Relaxed structures from a DFT study of an O vacancy near the interface of amorphous Al2O3 on bixbyite In2O3(001)

They can include metastable forms and reference structures, such as a clean host or a free molecule. Learned potentials proposed many of the starting structures, and made any amorphous part.

A reaction's end (Al44H2In48O137, charge +2), relaxed in HSE06:
231
Lattice="10.1571 0 0 0 10.1571 0 0 0 26.5713" pbc="T T T"
O 8.829 6.413 0.038
O 1.781 4.322 0.05
O 6.434 4.09 0.161
O 3.808 9.643 0.297
In 2.695 7.963 1.029
In 7.814 2.715 1.127
In 0.047 4.931 1.133
In 0.141 9.894 1.089
In 5.265 0.637 1.223
In 2.673 2.792 1.192
In 7.595 7.82 1.183
In 5.362 5.505 1.321
O 9.284 1.285 2.088
O 1.217 6.466 2.073
O 6.272 9.151 2.132
O 4.125 4.105 2.18
O 4.002 6.872 2.331
O 1.674 9.264 2.412
O 3.621 1.392 2.52
O 8.696 4.149 2.493
O 9.057 8.711 2.488
O 6.458 1.78 2.611
O 1.323 3.682 2.61
O 6.796 6.397 2.553
In 7.78 0.167 3.344
In 2.633 5.28 3.314
In 0.46 7.777 3.647
In 9.958 2.705 3.691
In 5.513 7.809 3.702
In 4.872 2.726 3.75
In 2.649 0.201 4.013
In 7.769 5.244 4.088
O 1.328 1.737 4.822
O 6.412 3.697 4.821
O 9.093 6.823 4.798
O 3.977 8.757 4.758
O 8.727 1.298 4.855
O 3.631 4.16 4.885
O 1.7 6.385 4.851
O 6.771 9.213 4.862
O 6.3 6.456 5.243
O 1.234 9.131 5.19
O 4.084 1.359 5.259
O 9.184 4.047 5.258
In 0.133 0.502 6.218
In 2.669 2.718 6.23
In 7.752 2.702 6.233
In 5.201 4.91 6.245
In 0.139 5.594 6.226
In 2.65 7.792 6.216
In 7.741 7.788 6.22
In 5.203 9.984 6.223
O 6.325 1.362 7.181
O 1.252 4.052 7.198
O 4.071 6.443 7.19
O 9.17 9.12 7.172
O 3.629 9.203 7.541
O 1.704 1.277 7.569
O 9.099 1.72 7.625
O 6.776 4.123 7.554
O 8.713 6.357 7.553
O 1.318 6.815 7.63
O 6.391 8.751 7.623
O 4.013 3.665 7.661
In 7.745 0.153 8.401
In 2.664 5.238 8.426
In 4.857 7.78 8.748
In 0.488 2.683 8.751
In 5.554 2.693 8.772
In 9.927 7.77 8.759
In 2.659 0.149 9.099
In 7.758 5.224 9.089
O 6.775 1.258 9.932
O 4.01 1.706 9.924
O 9.104 3.635 9.856
O 6.399 6.799 9.851
O 1.314 8.736 9.876
O 8.702 9.179 9.934
O 1.705 4.096 9.967
O 3.631 6.359 9.955
O 1.239 1.333 10.346
O 6.364 4.035 10.303
O 9.17 6.402 10.329
O 4.075 9.132 10.309
In 5.197 0.501 11.309
In 2.669 2.646 11.324
In 7.78 2.661 11.263
In 0.136 4.841 11.27
In 5.234 5.571 11.267
In 7.712 7.745 11.284
In 2.673 7.792 11.273
In 0.103 9.953 11.291
O 4.121 4.001 12.163
O 6.274 9.094 12.234
O 1.24 6.382 12.286
O 9.162 1.309 12.359
O 6.422 1.769 12.637
O 8.779 4.052 12.617
O 9.079 8.714 12.646
O 1.661 9.13 12.648
O 1.37 3.611 12.749
O 6.757 6.302 12.651
O 4.016 6.853 12.685
O 3.62 1.277 12.844
In 2.727 5.239 13.345
In 7.656 0.056 13.441
In 4.911 2.713 13.824
In 0.387 7.652 13.756
In 10.015 2.647 13.869
In 5.503 7.721 13.904
In 7.89 5.204 14.112
In 2.579 10.143 14.233
O 3.946 4.36 14.805
O 8.949 6.828 14.821
O 6.956 8.864 14.91
O 1.078 1.298 15.017
O 6.654 3.603 15.041
O 4.163 9.029 15
O 8.656 1.071 15.148
O 5.787 1.237 15.215
O 2.001 6.188 15.187
O 9.286 3.977 15.366
O 1.119 8.786 15.421
O 6.334 6.303 15.487
Al 7.26 2.025 15.716
Al 10.069 0.034 15.947
Al 7.851 7.753 15.899
Al 4.801 0.096 16.11
Al 2.999 4.885 16.214
Al 6 4.744 16.268
O 3.37 1.122 16.393
O 1.594 3.762 16.386
Al 1.595 7.278 16.601
Al 1.884 1.987 16.717
Al 0.015 4.633 16.72
O 9.108 8.885 16.754
O 4.579 4.119 17.168
O 0.076 6.397 17.223
O 0.613 0.872 17.402
O 7.413 4.722 17.43
O 7.268 2.009 17.482
O 2.774 6.096 17.516
O 5.685 9.783 17.584
O 7.466 7.418 17.703
O 1.667 8.464 18.042
Al 9.355 7.73 18.196
O 9.747 3.731 18.332
Al 7.976 3.308 18.489
Al 6.517 0.829 18.62
O 2.339 2.758 18.557
Al 4.067 3.2 18.575
Al 6.058 8.241 18.662
Al 0.988 9.965 18.723
Al 7.469 5.885 18.77
O 4.353 7.793 18.758
Al 3.154 6.027 19.235
O 5.077 1.854 19.323
Al 2.96 8.589 19.288
H 0.058 1.273 19.373
Al 1.032 3.665 19.425
O 9.705 9.101 19.441
O 2.604 0.115 19.627
O 8.927 6.539 19.624
O 6.948 9.556 19.647
O 4.145 4.561 19.733
O 6.298 6.729 19.746
O 7.91 1.893 19.843
O 7.011 4.206 19.772
H 0.549 1.211 19.944
O 1.657 5.192 19.959
O 2.556 7.34 20.457
Al 8.409 9.42 20.646
Al 4.045 0.984 20.709
Al 6.531 2.711 20.916
Al 5.97 5.472 20.929
O 0.408 2.944 21.005
Al 9.034 2.104 21.267
Al 8.673 6.546 21.401
O 3.198 2.409 21.451
Al 3.834 4.212 21.531
O 5.678 1.253 21.65
Al 1.697 6.122 21.618
O 4.432 6.075 21.642
O 9.191 0.421 21.796
O 5.539 3.889 21.835
O 7.994 8.179 21.843
O 3.82 9.52 21.768
O 7.372 5.6 22.005
O 7.858 2.933 22.174
O 10.145 5.929 22.181
Al 3.941 7.683 22.202
Al 1.636 2.821 22.371
O 2.335 4.553 22.39
O 1.436 1.007 22.814
O 2.385 7.297 22.932
Al 2.955 0.134 23.104
Al 7.077 4.199 23.246
Al 10.124 0.111 23.337
Al 5.769 1.231 23.424
Al 6.968 8.267 23.374
O 5.238 7.756 23.524
Al 10.124 4.996 23.748
O 0.718 3.338 23.901
O 0.105 8.636 23.944
O 6.904 10.024 23.928
O 4.112 1.072 24.023
O 6.22 2.749 24.187
O 8.519 4.705 24.312
O 6.177 5.34 24.303
O 7.978 7.395 24.491
Al 1.76 7.886 24.554
O 2.538 9.475 24.551
O 9.389 1.081 24.661
O 0.93 6.095 24.754
Al 4.92 6.459 24.889
O 4.048 4.713 25.195
Al 7.886 0.37 25.358
Al 0.293 2.394 25.398
Al 2.435 5.348 25.434
Al 7.529 5.836 25.372
Al 9.474 7.841 25.441
Al 5.264 3.409 25.531
O 3.206 6.989 25.573
Al 3.222 0.637 25.657
O 1.595 1.415 26.235
O 6.051 6.792 26.328
O 0.911 8.268 26.329
O 8.601 9.203 26.318
O 4.225 2.133 26.371
O 6.92 1.187 26.51
O 9.479 3.251 26.543
